Relaxed point defects in Ga2SiTe (I-42d)

Each is one defect in a periodic cell, named by the atoms that it adds and removes. Nearby atoms may have rearranged, and its site needn't be the most stable one. Unless it was free, the lattice is the bulk crystal's, which may come from another functional.

One interstitial Si atom (Ga24Si13Te12, charge -2), loosely relaxed in r2SCAN:
49
Lattice="2.9538 -8.8615 -5.9131 2.9538 8.8615 -5.9131 8.8615 -2.9538 5.9131" pbc="T T T"
Si 5.901 -0.016 -11.797
Te 8.898 -0.108 -8.902
Si 5.933 -2.949 -8.793
Ga 3.986 2.201 -7.746
Ga 4.413 -4.123 -7.379
Te 6.06 0.819 -7.304
Ga 7.344 -1.901 -7.163
Si 3.01 -2.748 -6.004
Te 5.881 -5.906 -5.887
Si 8.944 -3.056 -5.908
Si 8.757 2.794 -5.875
Te 5.907 5.873 -5.873
Si 2.96 2.991 -5.776
Si 6.403 -0.588 -5.28
Ga 4.297 -1.374 -4.485
Ga 9.958 -1.437 -4.478
Ga 4.044 -7.382 -4.362
Ga 7.672 -4.433 -4.395
Ga 13.61 -4.389 -4.322
Ga 7.68 1.248 -4.34
Ga 4.185 4.438 -4.33
Si 2.813 -5.67 -3.146
Te 11.705 -2.891 -3.048
Si 8.87 5.848 -2.962
Si 8.83 -5.933 -2.931
Te 5.893 -3.034 -2.86
Si 2.979 -0.058 -2.936
Te 5.945 2.901 -2.919
Te 11.789 2.944 -2.943
Si 8.981 0.003 -2.824
Ga 10.32 -10.675 -1.459
Ga 7.32 -7.145 -1.499
Ga 10.313 -4.66 -1.538
Ga 7.413 -1.206 -1.47
Ga 4.336 -4.866 -1.448
Ga 1.476 -1.204 -1.45
Ga 4.414 1.179 -1.448
Ga 7.451 4.648 -1.432
Ga 10.383 1.175 -1.31
Te 8.852 -8.844 -0.026
Te 8.838 -2.993 0.043
Si 5.926 -0.019 -0.002
Te 8.887 2.946 0.061
Ga 10.613 -7.144 1.28
Ga 7.023 -4.525 1.46
Ga 4.774 -1.498 1.495
Ga 10.637 -1.542 1.515
Ga 7.075 1.465 1.5
Te 8.852 -0.033 2.983

One interstitial Si atom (Ga24Si13Te12, charge -4), relaxed in r2SCAN:
49
Lattice="2.9538 -8.8615 -5.9131 2.9538 8.8615 -5.9131 8.8615 -2.9538 5.9131" pbc="T T T"
Si 5.931 -0.076 -11.719
Si 5.749 -3.068 -8.901
Te 8.861 -0.034 -8.843
Si 5.892 2.951 -8.803
Ga 7.259 -1.841 -7.461
Ga 4.393 -4.303 -7.368
Ga 4.399 1.799 -7.268
Si 8.76 -3.035 -6.057
Te 5.872 -0.08 -5.964
Te 5.937 -6.017 -5.906
Si 2.983 -3.021 -5.935
Te 11.815 -0.054 -5.87
Te 5.932 5.839 -5.874
Ga 9.959 -1.622 -4.554
Ga 7.691 1.393 -4.547
Ga 3.993 4.394 -4.51
Ga 4.118 -7.397 -4.369
Ga 7.723 -4.509 -4.431
Ga 4.211 -1.656 -4.376
Ga 13.507 -4.413 -4.341
Si 8.836 -0.131 -3.135
Te 5.874 2.88 -3.084
Si 8.954 -5.97 -2.959
Te 6.05 -2.95 -2.922
Te 11.789 -2.851 -2.864
Si 3.058 -0.125 -2.927
Ga 10.374 1.064 -1.804
Ga 7.182 4.875 -1.85
Ga 4.519 -4.686 -1.56
Ga 7.451 -7.075 -1.467
Ga 10.38 -4.762 -1.458
Ga 4.51 1.121 -1.484
Ga 1.558 -1.177 -1.385
Ga 10.3 -10.805 -1.341
Ga 8.133 -0.456 -0.858
Si 5.926 -5.909 -0.044
Te 8.916 -2.993 0.016
Si 5.974 0.039 -0.002
Si 11.646 -0.039 -0.009
Te 8.35 3.803 0.239
Si 9.478 1.41 0.359
Ga 7.128 -4.429 1.434
Ga 4.795 -1.415 1.391
Ga 10.675 -7.377 1.511
Ga 10.689 -1.629 1.557
Ga 7.234 1.361 1.58
Si 5.941 -2.908 2.859
Te 8.929 -5.858 2.96
Te 8.861 -0.314 3.141

One interstitial Si atom (Ga24Si13Te12, charge +1, atomic moments summing to 0.4 μB), loosely relaxed in r2SCAN:
49
Lattice="2.9538 -8.8615 -5.9131 2.9538 8.8615 -5.9131 8.8615 -2.9538 5.9131" pbc="T T T"
Si 5.924 -2.95 -8.864
Ga 7.418 -1.735 -7.361
Ga 4.472 1.746 -7.449
Ga 4.438 -4.154 -7.322
Si 2.966 -8.842 -5.912
Te 5.903 -5.921 -5.898
Si 8.842 -2.965 -5.906
Te 5.871 -0.005 -5.941
Te 11.793 -0.014 -5.893
Si 2.973 2.931 -5.931
Si 8.854 2.942 -5.91
Ga 4.363 4.441 -4.459
Ga 4.127 -7.385 -4.413
Ga 7.669 -4.441 -4.426
Ga 13.589 -4.373 -4.428
Ga 4.125 -1.491 -4.43
Ga 10.03 -1.475 -4.434
Ga 7.676 1.46 -4.445
Te 5.908 -8.858 -2.955
Si 2.967 -5.872 -2.969
Te 5.907 -2.952 -2.967
Si 8.824 -0.03 -2.971
Si 8.824 5.894 -2.956
Si 8.85 -5.907 -2.949
Te 11.784 -2.939 -2.95
Si 2.957 -0.026 -2.949
Te 5.914 2.897 -2.944
Ga 10.347 1.172 -1.572
Ga 7.386 -7.092 -1.461
Ga 4.459 -4.728 -1.486
Ga 10.319 -4.723 -1.479
Ga 1.46 -1.178 -1.477
Ga 7.371 -1.195 -1.47
Ga 4.395 1.162 -1.46
Ga 7.297 4.763 -1.525
Ga 10.257 -10.696 -1.418
Si 11.794 -5.888 -0.005
Te 8.821 -2.986 -0.003
Te 3.02 -2.912 -0.025
Si 5.911 0.011 -0.015
Te 8.828 2.993 -0.032
Si 10.703 1.488 1.441
Ga 10.621 -7.381 1.465
Ga 7.047 -4.441 1.487
Ga 10.623 -1.551 1.465
Ga 4.754 -1.436 1.502
Ga 7.049 1.475 1.487
Te 8.86 -5.894 2.942
Te 8.808 -0.055 2.994

One interstitial Si atom (Ga24Si13Te12, charge -1, atomic moments summing to 0.5 μB), loosely relaxed in r2SCAN:
49
Lattice="2.9538 -8.8615 -5.9131 2.9538 8.8615 -5.9131 8.8615 -2.9538 5.9131" pbc="T T T"
Si 5.917 -0.001 -11.797
Si 5.911 -2.992 -8.828
Ga 3.974 2.126 -7.717
Ga 4.406 -4.152 -7.381
Te 6.102 0.717 -7.411
Ga 7.298 -1.845 -7.26
Si 2.998 -2.819 -5.971
Te 5.917 -5.901 -5.906
Si 8.862 -2.957 -5.857
Si 8.777 2.812 -5.874
Te 5.907 5.877 -5.876
Si 2.924 3.007 -5.786
Si 6.354 -0.511 -5.254
Ga 4.287 -1.443 -4.468
Ga 4.103 -7.352 -4.412
Ga 7.668 -4.432 -4.377
Ga 13.618 -4.399 -4.35
Ga 9.992 -1.407 -4.447
Ga 7.704 1.285 -4.332
Ga 4.205 4.41 -4.346
Si 2.852 -5.715 -3.093
Te 5.988 -8.965 -3.034
Te 11.695 -2.936 -3.044
Si 2.992 -0.063 -2.951
Si 8.857 5.862 -2.951
Si 8.835 -5.942 -2.931
Te 5.951 2.905 -2.915
Te 11.787 2.953 -2.929
Te 5.904 -3.034 -2.845
Si 8.987 0.02 -2.813
Ga 10.324 -10.677 -1.456
Ga 7.32 -7.144 -1.501
Ga 10.306 -4.699 -1.504
Ga 1.485 -1.193 -1.455
Ga 7.437 -1.206 -1.461
Ga 4.431 1.164 -1.462
Ga 4.357 -4.828 -1.427
Ga 7.366 4.727 -1.437
Ga 10.343 1.235 -1.296
Te 8.853 -8.851 -0.021
Te 8.839 -3.005 0.047
Si 5.945 -0.016 -0.015
Te 8.839 2.999 0.065
Ga 10.587 -7.196 1.345
Ga 7.02 -4.516 1.478
Ga 4.801 -1.506 1.462
Ga 10.636 -1.545 1.512
Ga 7.08 1.46 1.502
Te 8.854 -0.046 2.979

One interstitial Ga atom (Ga25Si12Te12, charge +3), loosely relaxed in r2SCAN:
49
Lattice="2.9538 -8.8615 -5.9131 2.9538 8.8615 -5.9131 8.8615 -2.9538 5.9131" pbc="T T T"
Si 6.015 -3.047 -8.865
Te 8.825 0.003 -8.887
Ga 4.411 1.721 -7.479
Ga 4.478 -4.21 -7.313
Ga 7.342 -1.627 -7.33
Te 5.895 -5.985 -5.896
Si 8.771 -2.958 -5.931
Te 11.792 -0.01 -5.912
Te 5.842 0.058 -5.894
Si 2.936 3.004 -5.878
Ga 7.622 -4.454 -4.451
Ga 13.604 -4.431 -4.467
Ga 10.051 -1.523 -4.482
Ga 7.749 1.456 -4.456
Ga 4.084 -7.385 -4.394
Ga 4.142 -1.527 -4.435
Ga 4.388 4.393 -4.443
Si 2.928 -5.853 -2.952
Si 8.83 -5.907 -2.981
Te 5.894 -2.986 -2.974
Te 11.801 -3.016 -2.978
Si 2.965 -0.05 -2.961
Si 8.862 -0.089 -2.987
Te 5.957 2.869 -2.95
Ga 10.332 1.207 -1.608
Ga 7.222 4.831 -1.614
Ga 7.372 -7.105 -1.497
Ga 10.322 -4.772 -1.503
Ga 4.438 -4.73 -1.468
Ga 1.472 -1.212 -1.497
Ga 7.379 -1.241 -1.499
Ga 4.414 1.139 -1.482
Ga 10.182 -10.762 -1.339
Te 8.786 2.992 -0.123
Si 5.927 -5.908 -0.02
Si 11.818 -5.908 -0.033
Te 8.861 -2.99 -0.044
Te 2.998 -2.934 -0.036
Si 0.041 -0.007 -0.009
Si 5.91 -0.037 -0.049
Ga 10.623 -7.379 1.447
Ga 6.991 1.475 1.434
Ga 7.093 -4.437 1.461
Ga 10.617 -1.588 1.459
Ga 4.713 -1.445 1.475
Ga 10.433 1.505 1.5
Te 8.873 -5.895 2.921
Si 5.89 -2.953 2.91
Te 8.788 -0.067 2.954

One interstitial Ga atom (Ga25Si12Te12, charge +1), relaxed in r2SCAN:
49
Lattice="2.9538 -8.8615 -5.9131 2.9538 8.8615 -5.9131 8.8615 -2.9538 5.9131" pbc="T T T"
Si 5.92 -2.938 -8.872
Si 5.865 2.932 -8.856
Ga 4.486 -4.115 -7.364
Ga 7.388 -1.759 -7.394
Ga 4.391 1.733 -7.391
Si 2.976 -8.851 -5.9
Te 5.92 -5.927 -5.911
Si 2.963 -2.973 -5.921
Si 8.845 -2.939 -5.91
Te 5.889 -0.011 -5.909
Te 11.807 -0.005 -5.902
Si 8.849 2.942 -5.904
Te 5.906 5.902 -5.897
Ga 7.671 -4.438 -4.453
Ga 4.134 -7.38 -4.408
Ga 13.6 -4.404 -4.416
Ga 4.143 -1.507 -4.44
Ga 10.041 -1.484 -4.431
Ga 7.655 1.473 -4.433
Ga 4.134 4.444 -4.424
Te 5.915 -8.859 -2.961
Te 5.838 -3.06 -3
Te 11.794 -2.974 -2.953
Si 8.854 0.001 -2.968
Te 5.916 2.981 -2.96
Si 8.797 -5.868 -2.91
Si 3.065 -0.049 -2.896
Ga 7.273 -1.274 -1.623
Ga 10.45 1.291 -1.633
Ga 7.36 -7.111 -1.451
Ga 10.358 -4.76 -1.482
Ga 4.501 1.224 -1.468
Ga 7.362 4.774 -1.489
Ga 10.322 -10.664 -1.443
Ga 4.374 -4.776 -1.439
Ga 1.519 -1.162 -1.439
Te 8.873 -3.013 0.005
Si 5.95 -0.013 0.002
Si 11.801 0.032 -0.016
Te 8.863 3.021 -0.008
Ga 8.886 -0.009 0.074
Ga 10.648 -7.403 1.461
Ga 7.058 -4.422 1.47
Ga 4.724 -1.472 1.482
Ga 10.759 -1.528 1.561
Ga 7.025 1.527 1.561
Te 8.934 -5.815 2.885
Si 5.909 -2.941 2.954
Te 8.891 -0.007 3.051

One interstitial Ga atom (Ga25Si12Te12, charge +2, atomic moments summing to 0.6 μB), loosely relaxed in r2SCAN:
49
Lattice="2.9538 -8.8615 -5.9131 2.9538 8.8615 -5.9131 8.8615 -2.9538 5.9131" pbc="T T T"
Si 5.97 -3 -8.881
Ga 7.367 -1.677 -7.356
Ga 4.434 1.731 -7.448
Ga 4.468 -4.194 -7.322
Te 5.91 -5.958 -5.899
Si 8.8 -2.953 -5.926
Te 5.859 0.018 -5.916
Te 11.793 -0.023 -5.911
Ga 10.045 -1.506 -4.461
Ga 7.711 1.454 -4.461
Ga 4.338 4.407 -4.455
Ga 4.112 -7.386 -4.41
Ga 7.656 -4.449 -4.445
Ga 13.593 -4.391 -4.446
Ga 4.141 -1.521 -4.436
Te 5.891 -8.863 -2.975
Si 2.942 -5.88 -2.963
Si 8.843 -5.914 -2.968
Te 5.904 -2.982 -2.979
Te 11.801 -2.984 -2.969
Si 2.961 -0.051 -2.964
Si 8.845 -0.059 -2.988
Te 5.927 2.881 -2.962
Ga 10.336 1.187 -1.59
Ga 7.233 4.812 -1.599
Ga 7.378 -7.106 -1.487
Ga 10.332 -4.757 -1.5
Ga 4.443 -4.736 -1.485
Ga 1.466 -1.206 -1.492
Ga 7.374 -1.225 -1.499
Ga 4.407 1.15 -1.485
Ga 10.21 -10.754 -1.377
Te 8.781 3.009 -0.104
Si 5.916 -5.915 -0.018
Si 11.814 -5.911 -0.025
Te 8.845 -2.993 -0.038
Te 2.995 -2.94 -0.038
Si 0.032 0.003 -0.008
Si 5.905 -0.024 -0.045
Si 11.811 0.01 0.004
Ga 10.626 -7.393 1.451
Ga 7.08 -4.444 1.464
Ga 10.614 -1.589 1.453
Ga 4.719 -1.454 1.465
Ga 7.012 1.462 1.455
Ga 10.421 1.489 1.475
Te 8.867 -5.901 2.923
Si 5.875 -2.965 2.914
Te 8.782 -0.098 2.997

Te in place of one Si atom (Ga24Si11Te13, charge +2), relaxed in r2SCAN:
48
Lattice="2.9538 -8.8615 -5.9131 2.9538 8.8615 -5.9131 8.8615 -2.9538 5.9131" pbc="T T T"
Si 5.949 -2.991 -8.838
Te 8.9 -0.034 -8.848
Si 5.875 2.991 -8.83
Ga 4.432 -4.128 -7.359
Ga 7.371 -1.751 -7.361
Ga 4.441 1.749 -7.366
Te 5.944 -5.893 -5.921
Si 2.962 -2.932 -5.912
Si 8.854 -2.946 -5.918
Te 5.915 0.007 -5.911
Si 2.955 2.938 -5.918
Te 5.907 5.874 -5.889
Ga 7.688 -4.402 -4.409
Ga 4.161 -1.475 -4.443
Ga 10.014 -1.467 -4.447
Ga 7.68 1.486 -4.431
Ga 4.123 4.393 -4.429
Ga 13.369 -4.605 -4.256
Ga 4.348 -7.219 -4.247
Si 8.865 -5.899 -2.962
Te 5.901 -2.95 -2.957
Si 2.998 0.044 -2.996
Si 8.854 0.003 -2.964
Te 11.789 2.913 -2.99
Te 5.904 2.953 -2.963
Si 8.82 5.857 -3.006
Te 11.778 -2.928 -2.938
Ga 10.166 -10.433 -1.67
Ga 1.64 -1.381 -1.661
Ga 7.391 -7.066 -1.481
Ga 4.454 -4.716 -1.471
Ga 10.326 -4.736 -1.465
Ga 7.388 -1.192 -1.488
Ga 10.338 1.144 -1.474
Ga 4.459 1.179 -1.474
Ga 7.349 4.733 -1.483
Te 11.811 -11.809 0.004
Te 8.85 -8.834 0.014
Si 5.91 -5.912 -0.004
Te 8.863 -2.956 -0.011
Si 5.929 -0.002 -0.015
Te 8.826 2.936 -0.041
Ga 7.108 -4.426 1.439
Ga 4.736 -1.473 1.442
Ga 10.659 -7.375 1.461
Ga 10.615 -1.487 1.452
Ga 7.065 1.487 1.473
Te 8.885 0.039 2.928

Te in place of one Ga atom (Ga23Si12Te13, charge +3), relaxed in r2SCAN:
48
Lattice="2.9538 -8.8615 -5.9131 2.9538 8.8615 -5.9131 8.8615 -2.9538 5.9131" pbc="T T T"
Si 5.928 -2.979 -8.879
Si 5.8 3.022 -8.792
Te 8.975 -0.186 -8.688
Ga 4.315 -4.082 -7.462
Ga 4.405 1.653 -7.352
Ga 7.305 -1.833 -7.305
Te 6.014 -5.723 -6.092
Si 8.928 -2.948 -5.925
Te 5.904 -0.024 -5.88
Si 2.979 2.954 -5.929
Si 8.854 2.964 -5.889
Te 5.902 5.907 -5.897
Te 4.237 -7.389 -4.46
Ga 7.688 -4.361 -4.387
Ga 4.121 -1.479 -4.413
Ga 10.028 -1.46 -4.403
Ga 7.679 1.48 -4.423
Ga 4.154 4.408 -4.442
Ga 13.515 -4.447 -4.345
Si 8.874 -5.906 -2.97
Te 5.888 -2.945 -2.952
Si 2.941 0.014 -2.964
Te 5.928 2.978 -2.965
Te 11.783 -2.967 -2.941
Si 8.854 0.018 -2.943
Si 8.894 5.881 -2.946
Ga 10.302 -10.517 -1.523
Ga 4.461 -4.692 -1.451
Ga 1.505 -1.228 -1.506
Ga 7.378 -1.178 -1.479
Ga 4.477 1.16 -1.537
Ga 10.365 1.174 -1.489
Ga 7.416 4.703 -1.479
Ga 7.393 -7.035 -1.45
Ga 10.272 -4.698 -1.442
Si 11.696 5.819 -0.093
Te 8.852 -8.849 0.001
Si 11.796 -5.861 -0.011
Te 8.838 -2.93 -0.001
Si 5.916 0.029 -0.007
Te 8.893 2.956 -0.008
Ga 10.599 -7.363 1.405
Ga 4.794 -1.518 1.446
Ga 10.643 -1.486 1.445
Ga 7.117 -4.424 1.475
Ga 7.1 1.501 1.457
Te 8.871 -5.917 2.949
Te 8.86 0.013 2.909

Te in place of one Ga atom (Ga23Si12Te13, charge +1), relaxed in r2SCAN:
48
Lattice="2.9538 -8.8615 -5.9131 2.9538 8.8615 -5.9131 8.8615 -2.9538 5.9131" pbc="T T T"
Si 5.887 -2.894 -8.948
Si 5.83 2.973 -8.838
Te 9.017 -0.381 -8.543
Ga 4.285 -3.979 -7.572
Ga 4.413 1.672 -7.377
Ga 7.297 -1.967 -7.245
Te 6.056 -5.536 -6.273
Te 5.909 -0.032 -5.893
Te 11.827 -0.021 -5.851
Si 8.874 2.936 -5.911
Si 2.98 2.951 -5.932
Si 8.894 -3.019 -5.827
Te 4.443 -7.34 -4.449
Ga 7.696 -4.454 -4.352
Ga 13.565 -4.328 -4.428
Ga 4.12 -1.473 -4.434
Ga 10.016 -1.461 -4.4
Ga 7.674 1.489 -4.431
Ga 4.134 4.439 -4.446
Te 5.885 -2.962 -2.966
Si 2.95 0.022 -2.975
Te 5.935 2.991 -2.985
Si 8.905 5.862 -2.953
Si 8.804 -5.997 -2.924
Te 11.759 -2.977 -2.936
Si 8.837 0.024 -2.94
Ga 10.314 -10.536 -1.527
Ga 4.455 -4.729 -1.47
Ga 1.515 -1.17 -1.469
Ga 7.318 -1.144 -1.48
Ga 4.421 1.243 -1.527
Ga 10.356 1.18 -1.482
Ga 7.368 -7.19 -1.425
Ga 10.22 -4.73 -1.446
Ga 7.408 4.726 -1.45
Si 11.776 -5.86 -0.023
Te 2.962 -2.959 0.004
Te 8.81 -2.917 -0.008
Si 5.848 0.054 -0.001
Te 8.905 2.968 0.002
Ga 10.64 -7.377 1.438
Ga 10.63 -1.479 1.446
Ga 7.128 -4.465 1.488
Ga 4.782 -1.521 1.481
Ga 7.084 1.507 1.452
Te 8.838 0.023 2.895
Te 8.906 -5.912 2.969
Si 8.803 -2.908 5.841

Te in place of one Ga atom (Ga23Si12Te13, charge +2, atomic moments summing to 0.6 μB), relaxed in r2SCAN:
48
Lattice="2.9538 -8.8615 -5.9131 2.9538 8.8615 -5.9131 8.8615 -2.9538 5.9131" pbc="T T T"
Si 5.908 -2.945 -8.909
Si 5.815 3.002 -8.809
Te 9.018 -0.301 -8.601
Ga 4.285 -4.025 -7.52
Ga 4.408 1.66 -7.365
Ga 7.295 -1.899 -7.269
Te 6.024 -5.632 -6.184
Si 8.914 -2.983 -5.879
Te 5.906 -0.026 -5.884
Te 11.82 -0.007 -5.877
Si 2.981 2.949 -5.931
Si 8.868 2.947 -5.898
Te 5.912 5.898 -5.906
Te 4.333 -7.363 -4.448
Ga 7.683 -4.402 -4.376
Ga 13.543 -4.389 -4.383
Ga 4.114 -1.471 -4.431
Ga 10.024 -1.463 -4.399
Ga 7.678 1.484 -4.425
Ga 4.147 4.42 -4.445
Si 8.831 -5.95 -2.957
Te 5.878 -2.947 -2.965
Si 2.943 0.022 -2.974
Te 5.937 2.99 -2.976
Te 11.768 -2.974 -2.939
Si 8.847 0.019 -2.941
Ga 10.314 -10.533 -1.521
Ga 4.464 -4.715 -1.46
Ga 1.521 -1.193 -1.48
Ga 7.338 -1.154 -1.485
Ga 4.449 1.208 -1.541
Ga 10.362 1.176 -1.484
Ga 7.421 4.715 -1.461
Ga 7.387 -7.115 -1.436
Ga 10.23 -4.708 -1.45
Si 11.73 5.881 -0.077
Si 11.77 -5.852 -0.021
Te 8.818 -2.915 -0.009
Si 5.873 0.045 -0.007
Te 8.905 2.961 0
Ga 10.623 -7.366 1.429
Ga 10.631 -1.481 1.444
Ga 7.089 1.509 1.446
Ga 7.134 -4.451 1.482
Ga 4.799 -1.532 1.457
Te 8.843 0.021 2.896
Te 8.896 -5.913 2.97
Si 5.956 -2.997 2.963

Si in place of one Te atom (Ga24Si13Te11, charge -2), relaxed in r2SCAN:
48
Lattice="2.9538 -8.8615 -5.9131 2.9538 8.8615 -5.9131 8.8615 -2.9538 5.9131" pbc="T T T"
Te 8.851 -0.009 -8.859
Si 5.952 -2.919 -8.823
Si 5.871 2.928 -8.819
Ga 4.423 -4.097 -7.383
Ga 7.203 -1.591 -7.206
Ga 4.618 1.599 -7.201
Si 8.811 -2.918 -5.961
Si 3.011 2.935 -5.959
Te 5.908 -5.911 -5.922
Si 2.994 -2.897 -5.869
Si 5.912 0.001 -5.925
Si 8.836 2.898 -5.886
Te 5.907 5.896 -5.913
Ga 4.324 -1.286 -4.617
Ga 7.504 1.288 -4.625
Ga 4.13 -7.368 -4.407
Ga 7.691 -4.407 -4.438
Ga 13.593 -4.437 -4.406
Ga 10.028 -1.512 -4.426
Ga 4.098 4.426 -4.408
Si 8.865 -5.906 -2.963
Te 5.896 -2.941 -2.986
Si 2.985 -0.042 -3.011
Si 8.834 0.031 -3.02
Te 5.916 2.936 -2.997
Si 8.855 5.904 -2.963
Te 11.838 -2.944 -2.936
Ga 10.339 -10.64 -1.472
Ga 7.376 -7.084 -1.483
Ga 4.464 -4.749 -1.492
Ga 10.373 -4.748 -1.487
Ga 1.495 -1.169 -1.492
Ga 7.395 -1.187 -1.515
Ga 10.345 1.129 -1.503
Ga 4.425 1.179 -1.516
Ga 7.337 4.732 -1.494
Te 8.874 -8.86 0.008
Te 8.864 -2.965 -0.008
Si 0.014 0 0.007
Si 5.912 0 -0.028
Te 8.862 2.949 -0.018
Ga 10.687 -7.374 1.493
Ga 7.067 -4.451 1.465
Ga 4.719 -1.462 1.475
Ga 10.674 -1.466 1.464
Ga 7.085 1.474 1.468
Te 8.859 -5.91 2.95
Te 8.862 -0.003 2.952

Si in place of one Te atom (Ga24Si13Te11, charge -1, atomic moments summing to 0.5 μB), relaxed in r2SCAN:
48
Lattice="2.9538 -8.8615 -5.9131 2.9538 8.8615 -5.9131 8.8615 -2.9538 5.9131" pbc="T T T"
Te 8.85 -0.005 -8.855
Si 5.929 -2.929 -8.832
Si 5.886 2.938 -8.826
Ga 4.423 -4.121 -7.385
Ga 7.193 -1.596 -7.258
Ga 4.636 1.596 -7.247
Te 5.908 -5.911 -5.918
Si 2.992 -2.906 -5.876
Si 8.801 -2.908 -5.942
Si 5.907 -0.003 -5.879
Si 3.009 2.918 -5.933
Si 8.844 2.909 -5.878
Te 5.911 5.901 -5.904
Ga 4.314 -1.318 -4.606
Ga 7.513 1.31 -4.624
Ga 4.135 -7.374 -4.414
Ga 7.677 -4.405 -4.432
Ga 13.586 -4.433 -4.432
Ga 10.038 -1.499 -4.432
Ga 4.134 4.415 -4.42
Si 8.866 -5.903 -2.962
Te 5.894 -2.941 -2.982
Si 2.983 -0.041 -3.007
Si 8.835 0.023 -3.008
Te 5.918 2.936 -2.982
Te 11.838 -2.943 -2.939
Ga 10.339 -10.634 -1.467
Ga 7.379 -7.079 -1.478
Ga 4.465 -4.745 -1.485
Ga 10.365 -4.741 -1.483
Ga 1.501 -1.176 -1.489
Ga 7.388 -1.188 -1.51
Ga 10.352 1.135 -1.52
Ga 4.417 1.178 -1.507
Ga 7.335 4.745 -1.51
Te 8.874 -8.859 0.011
Te 8.857 -2.963 -0.016
Si 0.02 0 0.002
Si 5.911 0.005 -0.026
Te 8.862 2.95 -0.021
Ga 10.675 -7.375 1.486
Ga 7.074 -4.449 1.476
Ga 4.722 -1.458 1.473
Ga 10.646 -1.484 1.466
Ga 7.083 1.476 1.467
Te 8.864 -0.002 2.949
Te 8.868 -5.912 2.957
Si 5.907 -2.945 2.954

Ga in place of one Te atom (Ga25Si12Te11, charge +1, atomic moments summing to 1 μB), loosely relaxed in r2SCAN:
48
Lattice="2.9538 -8.8615 -5.9131 2.9538 8.8615 -5.9131 8.8615 -2.9538 5.9131" pbc="T T T"
Si 5.871 -2.952 -8.889
Te 8.844 0.013 -8.869
Ga 7.384 -1.784 -7.46
Ga 4.425 -4.157 -7.398
Ga 4.493 1.715 -7.418
Te 5.918 -5.902 -5.924
Si 2.972 -2.945 -5.931
Si 8.811 -2.911 -5.871
Si 2.996 2.912 -5.885
Si 8.855 2.924 -5.908
Te 5.928 5.891 -5.907
Ga 5.824 0.115 -5.757
Ga 4.147 -7.372 -4.458
Ga 13.587 -4.428 -4.489
Ga 4.205 -1.461 -4.487
Ga 7.645 1.429 -4.468
Ga 7.654 -4.423 -4.405
Ga 10.068 -1.456 -4.431
Ga 4.179 4.421 -4.431
Si 2.972 -5.907 -2.967
Si 8.87 -5.903 -2.961
Te 5.893 -2.954 -2.953
Te 11.824 -2.954 -2.974
Si 2.979 -0.008 -2.985
Si 8.858 -0.014 -2.96
Te 5.903 2.943 -2.965
Ga 10.359 -10.636 -1.487
Ga 7.395 -7.087 -1.475
Ga 4.445 -4.748 -1.473
Ga 10.345 -4.715 -1.478
Ga 1.518 -1.221 -1.482
Ga 7.389 -1.201 -1.471
Ga 4.423 1.183 -1.477
Ga 10.358 1.172 -1.501
Ga 7.34 4.761 -1.511
Te 8.877 -8.87 -0.008
Te 8.845 -2.973 0.009
Si 0.039 0.003 -0.03
Si 5.917 0.014 -0.017
Te 8.846 2.964 -0.02
Ga 10.636 -7.377 1.472
Ga 7.068 -4.449 1.505
Ga 4.733 -1.461 1.465
Ga 10.616 -1.495 1.486
Ga 7.089 1.485 1.47
Te 8.87 -5.919 2.949
Te 8.865 -0.003 2.937
Si 5.895 -2.932 2.955

Ga in place of one Te atom (Ga25Si12Te11, charge +3), relaxed in r2SCAN:
48
Lattice="2.9538 -8.8615 -5.9131 2.9538 8.8615 -5.9131 8.8615 -2.9538 5.9131" pbc="T T T"
Si 5.856 -2.937 -8.877
Ga 7.593 -1.915 -7.589
Ga 4.309 1.922 -7.528
Ga 4.478 -4.238 -7.377
Ga 4.909 -0.985 -6.857
Si 3.002 -2.957 -5.965
Te 5.948 -5.923 -5.889
Si 8.871 -2.944 -5.878
Si 2.935 2.944 -5.867
Ga 4.151 -7.383 -4.454
Ga 13.575 -4.417 -4.507
Ga 9.994 -1.334 -4.523
Ga 4.176 4.449 -4.462
Ga 7.681 -4.421 -4.412
Ga 3.961 -1.661 -4.176
Ga 7.867 1.718 -4.208
Te 5.908 -8.827 -2.96
Si 3.014 -5.89 -2.978
Si 8.874 -5.901 -2.957
Te 11.784 -2.915 -3.014
Te 5.923 -2.962 -2.925
Si 8.841 -0.009 -2.912
Si 2.941 0.058 -2.924
Te 5.878 2.98 -2.931
Ga 10.354 -10.63 -1.485
Ga 7.407 -7.07 -1.463
Ga 10.324 -4.692 -1.479
Ga 1.48 -1.206 -1.462
Ga 10.353 1.208 -1.489
Ga 7.409 4.732 -1.47
Ga 4.408 -4.709 -1.431
Ga 7.376 -1.193 -1.429
Ga 4.461 1.17 -1.44
Te 8.881 -8.838 -0.023
Si 5.926 -5.877 -0.014
Te 8.868 -2.957 0.01
Te 2.958 -2.936 0.016
Si 0.025 0.024 -0.019
Si 5.926 0.006 0.027
Te 8.858 2.944 -0.008
Ga 10.596 -7.367 1.511
Ga 7.088 -4.398 1.5
Ga 4.737 -1.465 1.491
Ga 10.586 -1.484 1.493
Ga 7.1 1.489 1.49
Te 8.863 -5.889 2.954
Si 5.906 -2.931 2.968
Te 8.861 0.011 2.955
